Relaxed structures from a DFT study of the aqueous cleavage of the Si-O bond of Si(OH)2F-OSiH3 (a cluster model of SiO2) by OH⁻; 2 further explicit waters

They can include metastable forms and fragments. Learned potentials proposed many of the starting structures.

The reactants' complex (1 F, 10 H, 6 O and 2 Si atoms, charge -1, singlet), relaxed in B3LYP-D4 in a continuum of water:
19
pbc="F F F"
O 1.15 1.439 0.77
Si 0.84 -0.169 0.853
O -0.651 -0.607 0.596
F 1.325 -0.628 2.346
O 1.955 -0.89 -0.107
Si 2.293 -1.441 -1.615
O -0.933 3.079 1.36
O -2.644 1.07 0.732
O -1.23 -2.499 -1.16
H 0.419 2.061 1.022
H -3.006 1.161 -0.162
H 3.676 -1.033 -1.965
H 2.202 -2.92 -1.644
H 1.35 -0.87 -2.608
H -1.019 3.269 2.306
H -1.891 0.399 0.651
H -1.653 2.424 1.158
H -1.003 -1.774 -0.506
H -1.18 -2.072 -2.027

The products' complex (1 F, 10 H, 6 O and 2 Si atoms, charge -1, singlet), relaxed in B3LYP-D4 in a continuum of water:
19
pbc="F F F"
O -1.933 -0.275 0.205
Si -1.489 -1.811 0.466
O -0.816 -2.509 -0.843
F -2.828 -2.662 0.741
O 0.162 1.129 -0.244
Si 0.229 2.7 -0.618
O -0.59 -1.988 1.814
O 1.158 0.045 1.941
O 0.974 -0.788 -1.857
H -1.156 0.366 0.012
H -0.114 -1.959 -1.293
H -1.129 3.308 -0.766
H 0.942 3.503 0.422
H 0.946 2.945 -1.907
H 0.104 -1.283 1.954
H 2.068 -0.23 1.757
H 0.853 0.525 1.11
H 0.734 -0.004 -1.273
H 1.886 -1.014 -1.62

An intermediate (1 F, 10 H, 6 O and 2 Si atoms, charge -1, singlet), relaxed in B3LYP-D4 in a continuum of water:
19
pbc="F F F"
O -0.221 -2.219 1.178
Si 0.385 -0.652 1.079
O 1.981 -0.356 0.645
F 0.876 -0.748 2.772
O -0.087 -0.543 -0.597
Si -1.342 -1.19 -1.421
O -0.628 0.644 1.474
O 1.097 1.485 -1.988
O -0.688 2.846 -0.224
H -0.142 -2.604 2.062
H 2.572 -0.321 1.41
H -1.093 -2.606 -1.801
H -1.516 -0.407 -2.671
H -2.612 -1.132 -0.65
H -0.588 0.881 2.412
H 0.76 0.702 -1.486
H 2.013 1.591 -1.692
H -0.71 2.088 0.405
H -0.058 2.54 -0.909
